Relaxed structures: P63/mmc WB2(0001) on P63/mmc YSF(0001)

7 cells of WB2(0001) on 4 of YSF(0001), with [1-540] along [2-1-10]; the film is strained by +1.3% and +1.3% in the plane and −0.5% along its normal. The learned potential PET-MAD placed the film on the substrate, for up to three pairs of terminations. DFT then relaxed up to 6 Å on each side of the interface, with the rest of the substrate held and the rest of the film rigid, and the same atoms of each slab alone.

The interface (56 B, 24 F, 24 S, 28 W and 24 Y atoms), relaxed in r2SCAN+rVV10:
156
Lattice="-4.0266 6.9743 0 -4.0266 -6.9743 0 0 0 53.76" pbc="T T F"
F -6.25 -1.019 7.104
F -4.237 2.468 7.104
F -2.257 -3.344 7.176
F -0.243 0.143 7.176
Y -6.278 1.291 7.479
Y -4.265 4.778 7.479
S -4 -2.343 10.047
S -1.987 1.145 10.047
S -6.051 1.169 9.989
S -4.038 4.656 9.989
Y -5.984 -3.523 11.421
Y -3.971 -0.036 11.421
Y -2.066 -3.457 11.505
Y -0.053 0.03 11.505
S -4.027 -4.65 12.907
S -6.04 -1.162 12.907
S -2.013 -1.162 12.907
S -4.027 2.325 12.907
Y -4.027 -4.65 15.642
F -2.013 -3.487 15.642
F -4.027 -2.325 15.642
Y -6.04 -1.162 15.642
Y -2.013 -1.162 15.642
F -4.027 0 15.642
F 0 0 15.642
F -6.04 1.162 15.642
F -2.013 1.162 15.642
Y -4.027 2.325 15.642
F -2.013 3.487 15.642
F -4.027 4.65 15.642
S -4.027 -4.65 18.376
S -6.04 -1.162 18.376
S -2.013 -1.162 18.376
S -4.027 2.325 18.376
Y -2.013 -3.487 19.819
Y -4.027 0 19.819
Y 0 0 19.819
Y -2.013 3.487 19.819
S -4.027 -2.325 21.261
S -6.04 1.162 21.261
S -2.013 1.162 21.261
S -4.027 4.65 21.261
F -4.027 -4.65 23.996
F -2.013 -3.487 23.996
Y -4.027 -2.325 23.996
F -6.04 -1.162 23.996
F -2.013 -1.162 23.996
F -4.027 0 23.996
F 0 0 23.996
Y -6.04 1.162 23.996
Y -2.013 1.162 23.996
F -4.027 2.325 23.996
F -2.013 3.487 23.996
Y -4.027 4.65 23.996
S -3.936 -2.377 26.704
S -1.909 1.093 26.712
S -6.102 1.19 26.758
S -4.067 4.69 26.764
Y -4.031 -0.008 28.047
Y -6.024 -3.503 28.059
Y -8.005 -0.022 28.312
Y -6.007 3.471 28.263
S -3.943 2.267 29.493
S -5.938 -1.256 29.595
S -4.074 -4.616 29.733
S -2.109 -1.055 29.755
Y -4.078 -2.297 31.539
Y -2.505 1.272 31.667
F -4.235 -0.184 32.042
F -5.648 -3.679 32.126
F -2.154 -2.865 32.268
F -4.112 2.479 32.38
W -5.202 -3.617 34.393
W -2.237 -2.534 34.355
W -4.52 -0.549 34.384
W -3.992 2.401 34.419
W -1.605 0.372 34.488
W -6.916 1.355 34.452
W -3.421 5.432 34.456
B -4.558 -5.214 35.937
B -3.985 -2.248 35.867
B -1.107 -1.294 35.948
B -6.278 -0.257 35.916
B -3.411 0.766 35.919
B -5.703 2.736 35.893
B -2.843 3.712 35.917
B -5.136 -3.563 36.542
B -2.275 -2.592 36.536
B -4.557 -0.591 36.538
B -1.693 0.414 36.583
B -6.855 1.416 36.551
B -3.996 2.407 36.569
B -3.405 5.379 36.56
W -4.558 -5.232 38.179
W -3.975 -2.25 38.152
W -1.115 -1.268 38.174
W -6.277 -0.258 38.168
W -3.412 0.74 38.171
W -5.711 2.741 38.161
W -2.829 3.728 38.168
B -3.404 -3.907 39.74
B -5.13 -3.575 39.739
B -2.254 -2.579 39.739
B -5.705 -1.914 39.74
B -2.829 -0.918 39.74
B -4.555 -0.586 39.739
B -8.006 0.078 39.74
B -1.678 0.41 39.739
B -5.13 1.075 39.74
B -6.855 1.407 39.739
B -2.254 2.071 39.74
B -3.979 2.403 39.739
B -4.555 4.064 39.74
B -3.404 5.392 39.739
W -4.555 -5.236 41.313
W -3.98 -2.246 41.313
W -1.103 -1.25 41.313
W -6.28 -0.254 41.313
W -3.404 0.743 41.313
W -5.705 2.735 41.313
W -2.829 3.732 41.313
B -5.129 -3.577 42.873
B -2.253 -2.581 42.873
B -4.554 -0.588 42.873
B -1.678 0.408 42.873
B -6.855 1.404 42.873
B -3.979 2.401 42.873
B -3.403 5.39 42.873
B -4.554 -5.236 43.524
B -3.979 -2.247 43.524
B -1.103 -1.25 43.524
B -6.28 -0.254 43.524
B -3.404 0.742 43.524
B -5.705 2.735 43.524
B -2.829 3.731 43.524
W -5.128 -3.573 45.106
W -2.251 -2.577 45.106
W -4.552 -0.584 45.106
W -1.676 0.412 45.106
W -6.853 1.408 45.106
W -3.977 2.405 45.106
W -3.402 5.394 45.106
B -4.555 -5.236 46.668
B -3.403 -3.907 46.653
B -3.979 -2.247 46.668
B -5.703 -1.914 46.653
B -1.103 -1.251 46.668
B -2.827 -0.918 46.653
B -6.28 -0.254 46.668
B -8.004 0.078 46.653
B -3.404 0.742 46.668
B -5.128 1.075 46.653
B -2.252 2.071 46.653
B -5.705 2.735 46.668
B -2.829 3.731 46.668
B -4.553 4.064 46.653

The strained slab of P63/mmc WB2(0001) alone (56 B and 28 W atoms), relaxed in r2SCAN+rVV10:
84
Lattice="-4.0266 6.9743 0 -4.0266 -6.9743 0 0 0 25.6" pbc="T T F"
W -5.12 -3.582 6.674
W -2.244 -2.585 6.674
W -4.545 -0.593 6.674
W -1.669 0.404 6.674
W -6.846 1.4 6.674
W -3.969 2.396 6.674
W -3.394 5.385 6.674
B -4.546 -5.242 8.151
B -3.971 -2.253 8.151
B -1.095 -1.256 8.151
B -6.272 -0.26 8.151
B -3.396 0.736 8.151
B -5.697 2.729 8.151
B -2.82 3.725 8.151
B -5.125 -3.582 8.787
B -2.249 -2.586 8.787
B -4.55 -0.593 8.787
B -1.674 0.403 8.787
B -6.851 1.4 8.787
B -3.975 2.396 8.787
B -3.399 5.385 8.787
W -4.545 -5.248 10.403
W -3.97 -2.259 10.403
W -1.094 -1.263 10.403
W -6.271 -0.266 10.403
W -3.395 0.73 10.403
W -5.696 2.723 10.403
W -2.82 3.719 10.403
B -3.392 -3.914 11.974
B -5.118 -3.582 11.974
B -2.241 -2.586 11.974
B -5.693 -1.921 11.974
B -2.817 -0.925 11.974
B -4.542 -0.593 11.974
B -7.994 0.071 11.974
B -1.666 0.403 11.974
B -5.118 1.068 11.974
B -6.843 1.4 11.974
B -2.241 2.064 11.974
B -3.967 2.396 11.974
B -4.542 4.056 11.974
B -3.392 5.385 11.974
W -4.543 -5.242 13.548
W -3.967 -2.253 13.548
W -1.091 -1.257 13.548
W -6.268 -0.261 13.548
W -3.392 0.736 13.548
W -5.693 2.728 13.548
W -2.817 3.724 13.548
B -5.117 -3.584 15.107
B -2.241 -2.588 15.107
B -4.542 -0.595 15.107
B -1.665 0.401 15.107
B -6.843 1.397 15.107
B -3.966 2.394 15.107
B -3.391 5.383 15.107
B -4.542 -5.243 15.758
B -3.967 -2.254 15.758
B -1.091 -1.257 15.758
B -6.268 -0.261 15.758
B -3.392 0.735 15.758
B -5.693 2.728 15.758
B -2.817 3.724 15.758
W -5.115 -3.58 17.34
W -2.239 -2.584 17.34
W -4.54 -0.591 17.34
W -1.664 0.405 17.34
W -6.841 1.401 17.34
W -3.965 2.397 17.34
W -3.39 5.386 17.34
B -4.542 -5.243 18.902
B -3.39 -3.914 18.887
B -3.967 -2.254 18.902
B -5.691 -1.921 18.887
B -1.091 -1.258 18.902
B -2.815 -0.925 18.887
B -6.268 -0.261 18.902
B -7.992 0.071 18.887
B -3.392 0.735 18.902
B -5.116 1.068 18.887
B -2.24 2.064 18.887
B -5.693 2.728 18.902
B -2.817 3.724 18.902
B -4.541 4.056 18.887

The interface (56 B, 24 F, 24 S, 28 W and 24 Y atoms), relaxed in r2SCAN+rVV10:
156
Lattice="-4.0266 6.9743 0 -4.0266 -6.9743 0 0 0 53.76" pbc="T T F"
F -2.257 -3.344 7.022
F -6.25 -1.019 6.95
F -0.243 0.143 7.022
F -4.237 2.468 6.95
Y -6.278 1.291 7.325
Y -4.265 4.778 7.325
S -6.051 1.169 9.834
S -4.038 4.656 9.834
S -4 -2.343 9.893
S -1.987 1.145 9.893
Y -5.984 -3.523 11.267
Y -3.971 -0.036 11.267
Y -2.066 -3.457 11.351
Y -0.053 0.03 11.351
S -4.027 -4.65 12.753
S -6.04 -1.162 12.753
S -2.013 -1.162 12.753
S -4.027 2.325 12.753
Y -4.027 -4.65 15.487
F -2.013 -3.487 15.487
F -4.027 -2.325 15.487
Y -6.04 -1.162 15.487
Y -2.013 -1.162 15.487
F -4.027 0 15.487
F 0 0 15.487
F -6.04 1.162 15.487
F -2.013 1.162 15.487
Y -4.027 2.325 15.487
F -2.013 3.487 15.487
F -4.027 4.65 15.487
S -4.027 -4.65 18.222
S -6.04 -1.162 18.222
S -2.013 -1.162 18.222
S -4.027 2.325 18.222
Y -2.013 -3.487 19.665
Y -4.027 0 19.665
Y 0 0 19.665
Y -2.013 3.487 19.665
S -4.027 -2.325 21.107
S -6.04 1.162 21.107
S -2.013 1.162 21.107
S -4.027 4.65 21.107
F -4.027 -4.65 23.841
F -2.013 -3.487 23.841
Y -4.027 -2.325 23.841
F -6.04 -1.162 23.841
F -2.013 -1.162 23.841
F -4.027 0 23.841
F 0 0 23.841
Y -6.04 1.162 23.841
Y -2.013 1.162 23.841
F -4.027 2.325 23.841
F -2.013 3.487 23.841
Y -4.027 4.65 23.841
S -4.024 -2.344 26.522
S -6.129 1.128 26.585
S -1.978 1.12 26.573
S -4.062 4.71 26.585
Y -4.057 -0.012 27.936
Y -2.037 3.485 27.933
Y -6.047 3.466 27.993
Y -0.039 -0.005 28.208
S -4.058 -4.533 29.446
S -5.994 -1.213 29.43
S -2.158 -1.238 29.454
S -4.002 2.285 29.473
Y -4.099 -2.328 31.232
F -1.296 0.738 31.842
F -5.916 -3.382 31.86
F -4.048 -0.237 31.886
Y -3.012 1.704 31.983
F -2.538 -3.251 32.16
B -7.094 -0.591 34.638
B -4.785 2.064 34.636
B -3.642 3.389 34.634
B -4.217 5.057 34.648
B -3.638 -5.904 34.663
B -3.073 -2.909 34.673
B -4.792 -2.576 34.668
B -1.912 -1.581 34.668
B -5.372 -0.928 34.662
B -2.496 0.078 34.671
B -4.215 0.411 34.658
B -1.35 1.405 34.661
B -6.518 2.388 34.667
B -1.923 3.052 34.67
W -4.218 -4.244 36.244
W -6.52 -2.252 36.244
W -0.763 -0.254 36.241
W -5.942 0.735 36.248
W -5.365 3.726 36.234
W -3.642 -1.249 36.253
W -3.073 1.738 36.273
B -3.645 -5.905 37.816
B -3.072 -2.914 37.814
B -5.374 -0.924 37.814
B -2.496 0.074 37.818
B -4.799 2.068 37.815
B -1.92 3.063 37.817
B -4.223 5.054 37.813
B -4.218 -4.239 38.434
B -6.52 -2.245 38.433
B -3.644 -1.25 38.437
B -0.768 -0.256 38.434
B -5.945 0.743 38.435
B -3.069 1.74 38.444
B -5.371 3.732 38.429
W -3.64 -5.904 40.03
W -3.065 -2.915 40.03
W -5.366 -0.922 40.03
W -2.49 0.074 40.03
W -4.791 2.067 40.03
W -1.915 3.063 40.03
W -4.216 5.056 40.03
B -4.216 -4.243 41.604
B -4.791 -2.582 41.603
B -6.517 -2.251 41.604
B -1.915 -1.586 41.603
B -3.641 -1.254 41.604
B -7.092 -0.59 41.603
B -0.764 -0.258 41.604
B -4.216 0.407 41.603
B -5.942 0.738 41.604
B -1.34 1.403 41.603
B -3.065 1.735 41.604
B -6.517 2.399 41.603
B -3.641 3.395 41.603
B -5.366 3.727 41.604
W -3.64 -5.904 43.156
W -3.065 -2.915 43.156
W -5.366 -0.923 43.156
W -2.49 0.074 43.156
W -4.791 2.066 43.156
W -1.914 3.063 43.156
W -4.215 5.055 43.156
B -4.216 -4.243 44.753
B -6.517 -2.25 44.753
B -3.641 -1.254 44.753
B -0.765 -0.258 44.753
B -5.942 0.739 44.753
B -3.066 1.735 44.753
B -5.366 3.728 44.753
B -3.64 -5.902 45.402
B -3.064 -2.913 45.402
B -5.365 -0.92 45.402
B -2.489 0.076 45.402
B -4.79 2.069 45.402
B -1.914 3.065 45.402
B -4.215 5.058 45.402
W -4.215 -4.243 46.879
W -6.516 -2.25 46.879
W -3.64 -1.254 46.879
W -0.764 -0.258 46.879
W -5.941 0.739 46.879
W -3.065 1.735 46.879
W -5.366 3.728 46.879

The strained slab of P63/mmc WB2(0001) alone (56 B and 28 W atoms), relaxed in r2SCAN+rVV10:
84
Lattice="-4.0266 6.9743 0 -4.0266 -6.9743 0 0 0 25.6" pbc="T T F"
B -3.648 -5.904 6.68
B -3.073 -2.915 6.68
B -4.798 -2.582 6.676
B -1.922 -1.586 6.676
B -5.374 -0.923 6.68
B -7.099 -0.589 6.676
B -2.498 0.074 6.68
B -4.223 0.407 6.676
B -1.347 1.403 6.676
B -4.799 2.066 6.68
B -6.524 2.4 6.676
B -1.923 3.063 6.68
B -3.648 3.396 6.676
B -4.224 5.055 6.68
W -4.222 -4.243 8.269
W -6.523 -2.251 8.269
W -3.647 -1.254 8.269
W -0.77 -0.258 8.269
W -5.948 0.738 8.269
W -3.071 1.735 8.269
W -5.372 3.727 8.269
B -3.651 -5.905 9.838
B -3.076 -2.916 9.838
B -5.377 -0.923 9.838
B -2.501 0.073 9.838
B -4.801 2.066 9.838
B -1.925 3.062 9.838
B -4.226 5.055 9.838
B -4.223 -4.239 10.458
B -6.524 -2.246 10.458
B -3.648 -1.25 10.458
B -0.772 -0.254 10.458
B -5.949 0.743 10.458
B -3.073 1.739 10.458
B -5.374 3.732 10.458
W -3.644 -5.903 12.052
W -3.069 -2.914 12.052
W -5.37 -0.921 12.052
W -2.494 0.075 12.052
W -4.795 2.067 12.052
W -1.919 3.064 12.052
W -4.22 5.056 12.052
B -4.22 -4.243 13.626
B -4.795 -2.582 13.626
B -6.521 -2.25 13.626
B -1.919 -1.586 13.626
B -3.644 -1.254 13.626
B -7.096 -0.59 13.626
B -0.768 -0.258 13.626
B -4.22 0.407 13.626
B -5.945 0.739 13.626
B -1.344 1.403 13.626
B -3.069 1.735 13.626
B -6.521 2.399 13.626
B -3.645 3.396 13.626
B -5.37 3.728 13.626
W -3.644 -5.904 15.179
W -3.069 -2.915 15.179
W -5.37 -0.922 15.179
W -2.494 0.074 15.179
W -4.795 2.067 15.179
W -1.918 3.063 15.179
W -4.219 5.056 15.179
B -4.22 -4.243 16.775
B -6.521 -2.25 16.775
B -3.645 -1.254 16.775
B -0.769 -0.257 16.775
B -5.946 0.739 16.775
B -3.069 1.735 16.775
B -5.37 3.728 16.775
B -3.644 -5.902 17.424
B -3.068 -2.913 17.424
B -5.369 -0.92 17.424
B -2.493 0.076 17.424
B -4.794 2.069 17.424
B -1.918 3.065 17.424
B -4.219 5.058 17.424
W -4.219 -4.243 18.902
W -6.52 -2.25 18.902
W -3.644 -1.254 18.902
W -0.768 -0.257 18.902
W -5.945 0.739 18.902
W -3.069 1.735 18.902
W -5.369 3.728 18.902
